Relaxed crystal structures

RbPd2As2 (I4/mmm), relaxed in r2SCAN:
{"group": "I4/mmm", "cell": {"a": 4.318, "c": 12.984}, "sites": [["Rb", "2a", 0, 0, 0], ["Pd", "4d", 0, 0.5, 0.25], ["As", "4e", 0, 0, 0.3436]]}

KPd2P2 (I4/mmm), no spin, relaxed in r2SCAN:
{"group": "I4/mmm", "cell": {"a": 4.178, "c": 12.263}, "sites": [["K", "2a", 0, 0, 0], ["Pd", "4d", 0, 0.5, 0.25], ["P", "4e", 0, 0, 0.3433]]}

RbPd2Sb2 (I4/mmm), no spin, relaxed in r2SCAN:
{"group": "I4/mmm", "cell": {"a": 4.641, "c": 12.993}, "sites": [["Rb", "2a", 0, 0, 0], ["Pd", "4d", 0, 0.5, 0.25], ["Sb", "4e", 0, 0, 0.3458]]}

Hf3Pd2 (I4/mmm), no spin, relaxed in r2SCAN:
{"group": "I4/mmm", "cell": {"a": 3.247, "c": 17.958}, "sites": [["Hf", "2a", 0, 0, 0], ["Hf", "4e", 0, 0, 0.1931], ["Pd", "4e", 0, 0, 0.4076]]}

Pd2CuZn (Fm-3m), no spin, relaxed in r2SCAN:
{"group": "Fm-3m", "cell": {"a": 6.001}, "sites": [["Pd", "8c", 0.25, 0.25, 0.25], ["Cu", "4a", 0, 0, 0], ["Zn", "4b", 0.5, 0.5, 0.5]]}

Pd2AgCd (I4/mmm), relaxed in r2SCAN:
{"group": "I4/mmm", "cell": {"a": 4.282, "c": 7.181}, "sites": [["Ag", "2a", 0, 0, 0], ["Pd", "4d", 0, 0.5, 0.25], ["Cd", "2b", 0, 0, 0.5]]}
